Relaxed structures from a DFT study of an O vacancy near the interface of amorphous Al2O3 on amorphous InGaZnO4

They can include metastable forms and reference structures, such as a clean host or a free molecule. Learned potentials proposed many of the starting structures, and made any amorphous part.

A periodic cell (Al52Ga20In20O157Zn20), relaxed in r2SCAN:
269
Lattice="11 0 0 0 11 0 0 0 25.6374" pbc="T T T"
O 7.576 9.477 0.222
O 0.288 9.913 0.23
Ga 8.3 3.752 0.306
In 2.57 3.948 0.484
Zn 6.947 0.251 0.673
Zn 3.558 0.541 0.682
O 5.708 7.182 0.656
In 9.416 9.088 1.047
Ga 5.691 5.296 1.075
O 8.96 5.329 1.095
In 3.579 7.509 1.077
O 1.391 7.715 1.134
O 5.844 3.227 1.171
In 10.944 6.141 1.173
O 3.836 5.383 1.308
O 3.083 2.207 1.638
O 9.087 2.664 1.603
Zn 10.99 2.892 1.633
O 3.347 9.806 1.586
O 0.409 0.968 1.732
Zn 1.469 9.641 1.837
O 0.925 4.472 2.183
O 5.82 0.281 2.343
O 9.641 7.543 2.536
O 8.796 10.599 2.453
Ga 5.799 2.113 2.569
O 6.389 5.552 2.865
Zn 8.441 5.814 2.955
Ga 10.369 0.301 3.078
O 4.292 7.694 3.09
Ga 2.84 2.024 3.432
Zn 8.851 2.881 3.502
O 0.401 9.728 3.493
In 4.272 9.876 3.481
O 1.046 6.718 3.712
O 7.166 2.076 3.812
O 4.594 2.674 3.888
Zn 4.988 4.685 3.976
Ga 1.338 4.875 3.972
Ga 10.729 7.985 3.974
O 2.898 0.354 4.138
In 7.372 10.912 4.118
O 9.348 4.551 4.26
Zn 2.866 7.122 4.272
In 6.02 7.314 4.298
O 1.636 3.009 4.364
O 10.109 1.469 4.475
O 6.021 9.381 4.459
O 3.207 5.192 4.562
O 7.921 6.894 4.993
Zn 1.599 10.196 5.037
O 2.955 8.837 5.127
Ga 5.708 2.413 5.504
O 6.175 4.217 5.522
O 8.764 10.054 5.461
Zn 0.112 2.963 5.651
O 10.647 8.127 5.776
O 6.581 0.882 5.934
O 0.849 4.909 5.9
In 8.256 4.988 5.959
O 5.065 6.83 6.147
In 2.791 4.04 6.375
In 9.76 0.548 6.46
O 4.137 2.317 6.587
In 8.652 8.236 6.584
Zn 0.283 6.536 6.737
O 0.811 10.747 6.73
In 3.869 8.304 6.935
O 9.707 2.632 7.011
Zn 2.73 0.93 7.112
O 1.482 2.512 7.16
O 4.127 10.408 7.317
Zn 5.633 5.412 7.417
O 9.393 6.304 7.379
O 1.736 7.686 7.613
In 6.339 10.819 7.669
O 7.402 4.452 7.799
O 7.033 8.804 7.805
Ga 0.805 9.293 7.897
O 3.992 4.506 8.013
O 8.426 0.416 8.114
In 8.066 2.558 8.483
O 6.068 1.871 8.648
Ga 4.406 2.718 8.552
O 10.11 9.061 8.637
In 0.253 3.054 8.783
Zn 8.52 5.541 9.017
O 4.183 8.335 9.037
O 3.309 1.177 9.138
Ga 3.87 10.235 9.235
O 5.926 6.101 9.34
O 1.942 9.777 9.349
O 10.919 1.156 9.605
O 9.431 3.828 9.596
Zn 2.286 7.633 9.586
In 6.282 8.155 9.67
O 5.702 10.385 9.803
In 9.337 10.911 9.949
O 1.714 3.91 9.964
Zn 1.621 0.511 10.14
O 8.332 7.07 10.238
Ga 9.995 7.912 10.152
O 4.54 3.4 10.372
Ga 4.713 5.255 10.427
O 0.52 6.967 10.381
Zn 6.11 1.275 10.578
O 8.075 1.515 10.56
O 3.24 6.432 10.775
Ga 2.862 2.99 11.165
O 9.75 9.389 11.311
In 9.232 2.889 11.604
In 1.308 5.391 11.567
O 2.13 1.41 11.724
O 3.418 9.383 11.837
Zn 7.492 6.284 11.956
Ga 4.246 7.459 12.046
O 5.91 8.415 11.959
O 10.974 3.768 12.14
O 5.439 5.842 12.123
O 5.309 1.213 12.273
O 8.122 4.526 12.376
Zn 5.013 10.353 12.437
O 2.886 4.258 12.469
O 10.072 1.231 12.846
Ga 0.924 1.294 13.102
Ga 9.795 8.92 13.103
O 8.316 7.711 13.227
Ga 2.295 9.149 13.313
O 0.547 8.281 13.415
Zn 4.508 4.498 13.462
O 3.207 7.393 13.519
Ga 5.698 2.39 13.67
O 0.726 5.608 13.662
Ga 6.707 8.421 13.767
Al 0.121 4.01 13.883
O 1.49 10.762 13.928
O 7.61 2.382 13.986
Al 8.014 4.109 14.064
O 6.263 10.159 14.054
O 1.085 2.629 14.327
O 9.478 9.95 14.569
Al 0.685 6.992 14.653
In 9.2 1.09 14.797
O 9.607 3.949 14.82
O 7.413 5.516 14.994
O 3.113 9.257 15.111
O 5.741 7.608 15.22
O 4.133 5.684 15.296
Al 3.642 7.518 15.313
O 5.276 1.486 15.36
O 10.201 7.224 15.567
Al 6.15 10.975 15.614
Al 1.934 10.444 15.669
Al 5.802 5.74 15.85
O 1.988 6.79 15.786
O 3.065 3.409 15.887
Al 8.631 6.48 16.019
Al 9.829 8.972 16.021
Al 1.399 2.533 16.11
Al 2.498 5.068 16.119
O 7.796 0.288 16.22
O 2.233 1.005 16.324
O 8.189 8.238 16.324
O 10.525 1.897 16.367
Al 4.577 2.737 16.441
O 0.72 4.274 16.389
O 0.455 9.657 16.382
Al 9.885 3.594 16.675
O 5.758 4.093 16.703
O 5.528 9.785 16.772
Al 6.519 8.26 16.918
O 8.087 2.781 17.2
O 8.911 5.13 17.152
O 6.66 6.409 17.34
O 3.989 7.681 17.286
Al 7.29 4.282 17.587
O 2.717 10.163 17.71
Al 7.895 1.139 17.771
Al 4.199 9.336 17.837
O 2.616 5.234 17.89
O 4.283 1.933 17.964
O 1.518 2.539 18.118
Al 0.97 9.576 18.102
Al 2.618 1.044 18.175
Al 2.762 6.904 18.341
O 10.271 3.483 18.522
Al 1.144 4.33 18.499
O 1.378 7.942 18.567
O 10.185 9.081 18.584
O 6.485 0.536 18.66
Al 10.884 1.798 18.742
O 6.761 8.515 18.697
O 9.327 0.804 18.751
O 0.092 5.743 18.838
O 0.854 0.192 18.87
Al 7.202 6.789 19.122
Al 9.45 5.03 19.22
O 7.455 4.719 19.298
O 8.933 6.816 19.331
Al 10.691 7.422 19.269
Al 5.111 1.501 19.495
O 4.563 9.347 19.628
Al 9.484 10.297 19.668
Al 6.388 9.972 19.792
O 3.329 0.868 19.917
O 3.466 6.772 19.962
O 1.842 4.271 20.303
O 5.954 6.386 20.326
O 0.428 1.9 20.511
O 5.989 2.795 20.46
O 7.994 10.183 20.521
Al 4.856 7.763 20.746
Al 0.976 0.182 20.752
Al 6.152 4.62 20.768
O 5.571 0.343 20.895
O 9.77 4.702 20.948
O 2.058 9.736 20.854
Al 2.941 5.471 21.024
O 0.11 7.451 20.997
Al 3.753 10.441 20.968
O 10.437 10.364 21.108
Al 1.31 3.033 21.453
O 6.216 8.767 21.459
O 4.372 4.57 21.61
Al 6.598 1.655 21.823
Al 0.07 5.769 21.816
Al 1.664 8.157 21.771
O 3.634 8.278 22.011
Al 7.595 9.615 22.144
O 1.848 6.283 22.156
O 8.264 2.339 22.251
O 7.184 4.857 22.289
Al 8.864 4.192 22.389
O 2.691 2.459 22.485
O 1.012 0.43 22.566
O 0.464 3.996 22.639
O 3.871 10.936 22.773
Al 4.142 3.376 22.903
Al 10.609 10.225 22.891
O 6.993 0.101 23.021
O 9.057 9.071 23.007
O 5.61 2.404 23.126
O 9.795 5.932 23.097
Al 2.477 0.866 23.314
O 0.757 8.826 23.278
O 5.026 6.437 23.592
Al 4.15 7.91 23.634
Al 6.579 5.755 23.702
Al 9.284 7.454 23.768
Al 5.353 10.828 23.75
Al 8.704 1.718 23.871
O 9.997 0.53 24.197
O 9.316 3.541 24.199
O 7.583 7.155 24.196
Al 0.1 3.95 24.327
O 5.366 9.121 24.256
O 4.055 3.481 24.674
O 2.834 8.043 24.767
O 2.158 0.554 24.977
Al 5.713 2.653 25.015
Al 1.049 8.383 25.014
O 6.691 4.6 25.088
O 5.202 0.816 25.234
O 7.505 1.957 25.181
O 0.992 5.161 25.219
O 10.264 7.659 25.24
Al 6.565 8.216 25.203
O 0.586 2.587 25.339
Al 0.448 0.75 25.498

A periodic cell (Al52Ga20In20O157Zn20, charge +1, net moment 1 μB), relaxed in r2SCAN:
269
Lattice="11 0 0 0 11 0 0 0 25.6374" pbc="T T T"
O 7.563 9.471 0.191
O 0.275 9.899 0.199
Ga 8.29 3.761 0.319
In 2.56 3.936 0.506
O 5.685 7.159 0.628
Zn 6.983 0.254 0.702
Zn 3.55 0.559 0.713
In 9.403 9.064 1.015
Ga 5.671 5.281 1.082
O 8.951 5.342 1.087
In 3.563 7.504 1.075
O 1.38 7.712 1.128
O 5.829 3.229 1.172
In 10.946 6.128 1.212
O 3.818 5.381 1.307
O 9.082 2.666 1.595
Zn 10.985 2.869 1.632
O 3.343 9.808 1.585
O 0.408 0.946 1.694
O 3.054 2.21 1.684
Zn 1.462 9.65 1.808
O 0.94 4.429 2.209
O 5.816 0.303 2.348
O 8.755 10.606 2.374
O 9.628 7.551 2.527
Ga 5.8 2.139 2.588
O 6.37 5.535 2.869
Ga 10.338 0.278 3.01
Zn 8.43 5.82 2.961
O 4.272 7.687 3.083
Ga 2.815 2.049 3.486
Zn 8.89 2.886 3.517
O 0.388 9.728 3.459
In 4.247 9.872 3.49
O 1.019 6.697 3.689
O 7.176 2.116 3.813
O 4.586 2.693 3.909
Zn 4.986 4.694 4.006
Ga 1.315 4.858 3.999
Ga 10.729 7.992 3.953
In 7.331 10.918 4.055
O 2.901 0.37 4.165
O 9.393 4.589 4.213
Zn 2.836 7.125 4.25
In 6.006 7.3 4.292
O 10.143 1.462 4.377
O 6.011 9.361 4.433
O 1.642 3.012 4.507
O 3.201 5.205 4.581
O 7.901 6.841 4.991
Zn 1.567 10.215 5.008
O 2.916 8.84 5.115
O 8.724 10.069 5.397
Ga 5.676 2.419 5.517
O 6.151 4.217 5.601
Zn 0.103 3.088 5.824
O 10.662 8.198 5.758
O 6.485 0.844 5.858
O 0.873 4.976 5.936
In 8.317 4.895 5.965
O 5.046 6.834 6.158
In 9.711 0.625 6.307
In 2.803 4.117 6.423
In 8.627 8.235 6.491
O 4.078 2.364 6.625
O 9.398 2.764 6.666
Zn 0.284 6.604 6.734
O 0.834 10.854 6.72
In 3.852 8.317 6.917
Zn 2.669 0.972 7.11
O 9.414 6.352 7.345
O 4.13 10.422 7.297
O 1.437 2.654 7.364
Zn 5.669 5.414 7.392
O 1.734 7.737 7.611
In 6.374 10.848 7.621
O 7.058 8.86 7.768
Ga 0.804 9.358 7.846
O 7.44 4.511 7.871
O 8.512 0.494 8.059
O 3.987 4.528 8.15
In 8.155 2.616 8.428
O 6.115 1.874 8.554
Ga 4.431 2.698 8.568
O 10.13 9.139 8.636
Zn 8.647 5.574 8.983
O 4.152 8.346 9.076
O 3.313 1.194 9.168
In 0.585 3.119 9.182
Ga 3.87 10.261 9.169
O 5.883 6.163 9.292
O 1.937 9.808 9.333
O 9.632 3.861 9.557
Zn 2.258 7.662 9.574
In 6.303 8.181 9.595
O 5.682 10.399 9.82
O 10.966 1.269 9.926
In 9.39 10.945 9.891
Ga 9.976 7.959 10.099
Zn 1.675 0.475 10.235
Ga 4.641 5.235 10.246
O 8.326 7.095 10.203
O 0.476 6.947 10.309
O 4.718 3.365 10.391
Zn 6.181 1.293 10.48
O 8.103 1.57 10.519
O 2.039 3.779 10.56
O 3.135 6.349 10.811
O 9.79 9.409 11.302
Ga 3.36 2.69 11.529
In 9.255 2.946 11.555
In 1.176 5.428 11.553
O 2.223 1.272 11.869
Zn 7.43 6.29 11.854
Ga 4.214 7.514 11.919
O 5.876 8.462 11.932
O 3.322 9.28 11.859
O 5.386 5.88 12.002
O 5.099 1.184 12.074
Zn 5.017 10.29 12.234
O 10.84 3.969 12.286
O 8.052 4.539 12.304
O 10.001 1.3 12.888
Ga 0.869 1.22 13.106
O 4.109 3.387 13.133
Ga 9.761 8.87 13.055
O 8.254 7.712 13.194
O 0.551 8.147 13.338
Ga 2.201 9.148 13.304
Zn 4.133 5.253 13.463
O 3.387 7.176 13.528
Ga 5.483 2.182 13.577
O 1.139 5.471 13.71
Ga 6.653 8.445 13.735
O 7.262 2.513 13.932
Al 7.949 4.129 13.986
O 6.191 10.202 13.997
O 1.349 10.68 13.976
Al 0.165 4.011 14.061
O 1.135 2.571 14.263
O 9.484 9.916 14.527
Al 0.732 6.907 14.614
In 9.172 1.077 14.797
O 9.505 3.826 14.767
O 7.357 5.512 14.951
O 3.066 9.199 15.021
O 5.741 7.62 15.232
O 5.137 1.482 15.307
O 4.131 5.676 15.422
O 10.183 7.129 15.428
Al 3.658 7.516 15.361
Al 6.07 10.981 15.577
Al 1.917 10.383 15.707
O 1.984 6.81 15.808
O 3.026 3.416 15.917
Al 5.812 5.745 15.905
Al 9.852 8.897 15.931
Al 8.606 6.444 15.971
Al 1.392 2.502 16.065
O 0.632 4.269 16.07
Al 2.408 5.055 16.128
O 7.724 0.325 16.151
O 2.213 0.974 16.307
O 10.52 1.873 16.34
O 8.228 8.206 16.316
O 0.433 9.574 16.395
Al 4.529 2.744 16.462
Al 9.836 3.557 16.648
O 5.767 4.06 16.683
O 5.5 9.776 16.746
Al 6.549 8.276 16.908
O 8.886 5.099 17.094
O 8.092 2.74 17.19
O 6.667 6.415 17.343
O 3.97 7.663 17.295
Al 7.296 4.233 17.589
O 2.694 10.109 17.641
Al 7.871 1.1 17.759
O 2.501 5.207 17.89
Al 4.194 9.314 17.852
O 4.266 1.906 17.959
O 1.492 2.564 18.061
Al 0.941 9.537 18.127
Al 2.588 1.022 18.163
Al 2.742 6.873 18.357
O 10.271 3.477 18.484
O 6.465 0.507 18.639
O 1.364 7.906 18.586
O 9.321 0.766 18.712
Al 10.868 1.777 18.707
Al 1.141 4.291 18.671
O 6.772 8.523 18.679
O 10.195 9.062 18.653
O 0.871 0.195 18.828
O 0.074 5.708 18.871
Al 7.199 6.79 19.12
O 7.468 4.681 19.287
Al 9.429 5.003 19.25
O 8.924 6.788 19.328
Al 10.678 7.397 19.303
Al 5.093 1.472 19.5
O 4.549 9.316 19.621
Al 9.463 10.286 19.689
Al 6.373 9.951 19.811
O 3.307 0.827 19.895
O 3.466 6.721 19.962
O 5.949 6.357 20.3
O 5.981 2.768 20.45
O 1.859 4.233 20.36
O 0.437 1.907 20.468
O 7.975 10.197 20.534
Al 0.979 0.184 20.74
Al 6.143 4.592 20.776
Al 4.852 7.728 20.755
O 2.031 9.717 20.829
O 5.548 0.318 20.882
O 9.773 4.66 20.961
O 0.092 7.424 21.022
Al 3.736 10.402 20.979
Al 2.949 5.456 21.073
O 10.431 10.393 21.108
O 6.222 8.739 21.427
Al 1.296 2.986 21.506
O 4.377 4.543 21.616
Al 6.589 1.627 21.835
Al 0.063 5.748 21.849
Al 1.643 8.153 21.781
O 3.624 8.289 21.991
O 1.844 6.28 22.172
Al 7.58 9.599 22.157
O 8.252 2.323 22.257
O 7.174 4.845 22.282
Al 8.848 4.178 22.406
O 1.019 0.455 22.544
O 2.7 2.443 22.494
O 0.468 3.991 22.661
O 3.864 10.918 22.771
Al 4.144 3.361 22.924
Al 10.602 10.234 22.891
O 6.959 0.079 23.012
O 9.055 9.061 22.993
O 5.605 2.387 23.129
O 9.768 5.914 23.095
Al 2.483 0.853 23.325
O 0.758 8.842 23.268
O 5.011 6.43 23.52
Al 4.134 7.901 23.625
Al 6.56 5.746 23.698
Al 9.265 7.441 23.766
Al 5.335 10.817 23.776
Al 8.706 1.725 23.884
O 9.998 0.529 24.178
O 9.309 3.534 24.198
O 7.56 7.152 24.177
O 5.35 9.103 24.242
Al 0.089 3.946 24.35
O 4.048 3.469 24.687
O 2.817 8.021 24.752
O 2.163 0.54 24.981
Al 5.71 2.638 25.026
Al 1.034 8.367 25.007
O 6.679 4.591 25.079
O 5.19 0.81 25.247
O 7.498 1.945 25.184
O 0.976 5.155 25.244
O 10.261 7.639 25.221
Al 6.549 8.208 25.198
O 0.589 2.575 25.329
Al 0.448 0.738 25.486

A periodic cell (Al52Ga20In20O157Zn20, charge +1, net moment 1 μB), relaxed in r2SCAN:
269
Lattice="11 0 0 0 11 0 0 0 25.6374" pbc="T T T"
O 7.59 9.491 0.212
O 0.297 9.924 0.236
Ga 8.307 3.771 0.319
In 2.585 3.954 0.498
O 5.7 7.18 0.625
Zn 7.011 0.272 0.73
Zn 3.586 0.539 0.703
In 9.425 9.101 1.047
Ga 5.7 5.301 1.074
O 8.971 5.349 1.093
In 3.586 7.519 1.091
O 1.404 7.729 1.145
O 5.869 3.246 1.165
In 10.956 6.158 1.193
O 3.847 5.388 1.325
O 3.104 2.208 1.647
O 9.099 2.678 1.603
Zn -0.001 2.905 1.649
O 3.335 9.822 1.617
O 0.419 0.981 1.744
Zn 1.459 9.649 1.858
O 0.939 4.484 2.176
O 5.804 0.3 2.352
O 8.754 10.654 2.405
O 9.617 7.571 2.538
Ga 5.758 2.136 2.56
O 6.387 5.574 2.859
Zn 8.432 5.842 2.949
Ga 10.33 0.333 3.06
O 4.285 7.707 3.098
Ga 2.82 2.043 3.439
Zn 8.82 2.915 3.494
O 0.349 9.749 3.485
In 4.241 9.895 3.518
O 0.991 6.73 3.701
O 7.13 2.125 3.8
O 4.568 2.721 3.877
Zn 4.952 4.732 3.952
Ga 1.304 4.89 3.973
Ga 10.686 8.007 3.992
In 7.338 10.942 4.098
O 2.887 0.394 4.204
Zn 2.819 7.14 4.23
O 9.345 4.575 4.256
In 6.015 7.339 4.301
O 1.602 3.025 4.35
O 10.066 1.495 4.459
O 5.994 9.408 4.486
O 3.171 5.222 4.564
O 7.922 6.924 4.985
Zn 1.544 10.213 5.017
O 2.895 8.845 5.108
O 8.731 10.061 5.427
Ga 5.703 2.462 5.468
O 6.143 4.271 5.518
Zn 0.075 2.979 5.624
O 10.642 8.161 5.804
O 6.581 0.935 5.913
O 0.812 4.922 5.897
In 8.24 5.015 5.949
O 5.059 6.843 6.147
In 9.712 0.563 6.428
In 2.758 4.084 6.376
O 4.115 2.362 6.55
In 8.622 8.261 6.577
Zn 0.237 6.532 6.746
O 0.763 10.771 6.713
In 3.809 8.277 6.904
Zn 2.697 0.955 6.975
O 9.694 2.641 7.016
O 1.458 2.531 7.13
O 4.113 10.416 7.231
Zn 5.609 5.385 7.37
O 9.35 6.332 7.391
O 1.704 7.668 7.613
In 6.295 10.857 7.619
O 7.383 4.453 7.79
O 6.997 8.87 7.798
Ga 0.736 9.269 7.824
O 8.382 0.441 8.107
O 3.957 4.518 8.053
In 8.041 2.572 8.464
Ga 4.343 2.71 8.501
O 6.02 1.878 8.597
O 10.059 9.059 8.634
In 0.211 3.045 8.735
Zn 8.484 5.545 9.018
O 4.136 8.352 9.02
O 3.224 1.205 9.061
Ga 3.763 10.268 9.089
O 5.903 6.089 9.311
O 1.877 9.803 9.273
O 9.412 3.842 9.602
Zn 2.233 7.637 9.587
In 6.255 8.134 9.592
O 10.797 1.244 9.758
O 5.505 10.446 9.885
In 9.256 10.886 9.939
O 1.678 3.853 9.974
Zn 1.526 0.532 10.059
Ga 9.956 7.904 10.144
O 8.287 7.057 10.279
O 4.541 3.349 10.386
Ga 4.682 5.231 10.364
O 0.478 6.941 10.377
Zn 6.031 1.442 10.529
O 7.989 1.514 10.598
O 3.201 6.383 10.758
Ga 2.85 2.938 11.149
O 9.756 9.377 11.322
In 1.193 5.31 11.513
In 9.27 2.843 11.557
O 2.149 1.329 11.689
O 3.182 9.221 11.764
Zn 4.774 10.32 11.824
Zn 7.495 6.256 12.008
Ga 4.186 7.516 11.953
O 5.409 5.878 12.091
O 5.773 8.582 12.081
O 5.19 1.132 12.24
O 10.968 3.692 12.224
O 8.071 4.448 12.39
O 2.8 4.172 12.49
O 10.056 1.173 12.882
Ga 0.92 1.246 13.052
Ga 9.76 8.912 13.104
O 8.214 7.78 13.248
Ga 2.209 9.119 13.325
Zn 3.97 5.248 13.423
O 0.525 8.239 13.43
O 3.297 7.244 13.53
O 0.703 5.579 13.635
Ga 6.117 1.256 13.75
Ga 6.634 8.59 13.787
O 1.486 10.741 13.949
O 7.598 2.278 14.024
Al 0.175 3.96 13.987
Al 8.023 4.019 14.066
O 1.097 2.514 14.335
O 6.456 10.398 14.271
Al 0.674 6.944 14.65
O 9.505 9.922 14.599
O 9.588 3.792 14.832
In 9.349 1.05 14.878
O 7.428 5.464 14.97
O 3.1 9.201 15.06
O 5.757 7.644 15.24
O 4.175 5.667 15.342
Al 3.656 7.51 15.356
O 5.374 1.425 15.484
O 10.208 7.2 15.571
Al 1.969 10.421 15.685
O 2.003 6.744 15.759
O 3.116 3.401 15.859
Al 5.852 5.733 15.85
Al 8.641 6.466 16.005
Al 9.852 8.95 16.047
Al 6.28 10.969 15.986
Al 1.457 2.499 16.101
Al 2.456 5.027 16.147
O 0.725 4.249 16.165
O 2.302 0.983 16.335
O 7.97 0.265 16.373
O 8.211 8.216 16.357
O 0.48 9.641 16.399
O 10.597 1.868 16.477
Al 4.613 2.737 16.46
Al 9.926 3.585 16.689
O 5.818 4.068 16.658
O 5.531 9.696 16.869
Al 6.554 8.201 16.968
O 8.954 5.124 17.13
O 8.144 2.786 17.247
O 6.69 6.368 17.345
O 3.973 7.624 17.305
Al 7.333 4.29 17.589
O 2.746 10.124 17.688
Al 7.987 1.175 17.887
O 2.584 5.191 17.904
Al 4.188 9.258 17.91
O 4.318 1.946 17.983
O 1.581 2.566 18.099
Al 0.998 9.567 18.117
Al 2.66 1.029 18.187
Al 2.76 6.854 18.389
O 10.352 3.503 18.523
O 6.505 0.519 18.612
O 1.404 7.929 18.581
O 10.221 9.086 18.613
Al 10.944 1.791 18.713
Al 1.196 4.295 18.669
O 6.796 8.462 18.735
O 0.918 0.201 18.855
O 9.388 0.834 18.86
O 0.149 5.733 18.884
Al 7.246 6.748 19.168
O 7.5 4.72 19.302
Al 9.497 5.024 19.25
O 8.979 6.802 19.338
Al 10.726 7.419 19.3
Al 5.143 1.481 19.509
O 4.586 9.301 19.661
Al 9.517 10.288 19.71
Al 6.411 9.922 19.826
O 3.379 0.831 19.911
O 3.491 6.732 19.992
O 5.976 6.352 20.343
O 1.896 4.249 20.376
O 0.496 1.911 20.489
O 6.037 2.772 20.461
O 8.018 10.168 20.532
Al 1.011 0.19 20.76
Al 6.175 4.591 20.799
Al 4.889 7.727 20.794
O 5.618 0.318 20.881
O 2.075 9.733 20.853
O 9.808 4.688 20.969
O 0.138 7.449 21.023
Al 3.777 10.407 20.996
Al 2.981 5.463 21.099
O 10.477 10.371 21.129
Al 1.333 3.003 21.518
O 6.256 8.743 21.466
O 4.41 4.54 21.63
Al 6.638 1.633 21.844
Al 1.682 8.168 21.8
Al 0.096 5.77 21.856
O 3.653 8.3 22.018
O 1.873 6.291 22.194
Al 7.622 9.606 22.169
O 8.297 2.332 22.267
O 7.214 4.849 22.298
Al 8.892 4.19 22.414
O 2.727 2.45 22.514
O 1.047 0.458 22.565
O 0.487 3.998 22.668
O 3.906 10.938 22.78
Al 4.177 3.359 22.931
Al 10.639 10.243 22.915
O 7.009 0.092 23.022
O 9.092 9.076 23.017
O 5.64 2.386 23.134
O 9.804 5.936 23.108
Al 2.511 0.857 23.338
O 0.792 8.851 23.292
O 5.046 6.449 23.518
Al 4.168 7.918 23.648
Al 6.595 5.766 23.7
Al 9.299 7.458 23.785
Al 5.38 10.835 23.78
Al 8.742 1.735 23.896
O 10.032 0.543 24.203
O 9.341 3.549 24.212
O 7.593 7.17 24.192
O 5.383 9.124 24.258
Al 0.121 3.958 24.358
O 4.086 3.486 24.69
O 2.851 8.044 24.776
O 2.182 0.544 24.994
Al 5.74 2.649 25.029
Al 1.066 8.393 25.031
O 6.708 4.614 25.081
O 7.529 1.96 25.19
O 1.01 5.179 25.23
O 10.286 7.667 25.244
Al 6.582 8.229 25.21
O 5.225 0.822 25.253
O 0.62 2.594 25.353
Al 0.475 0.759 25.519
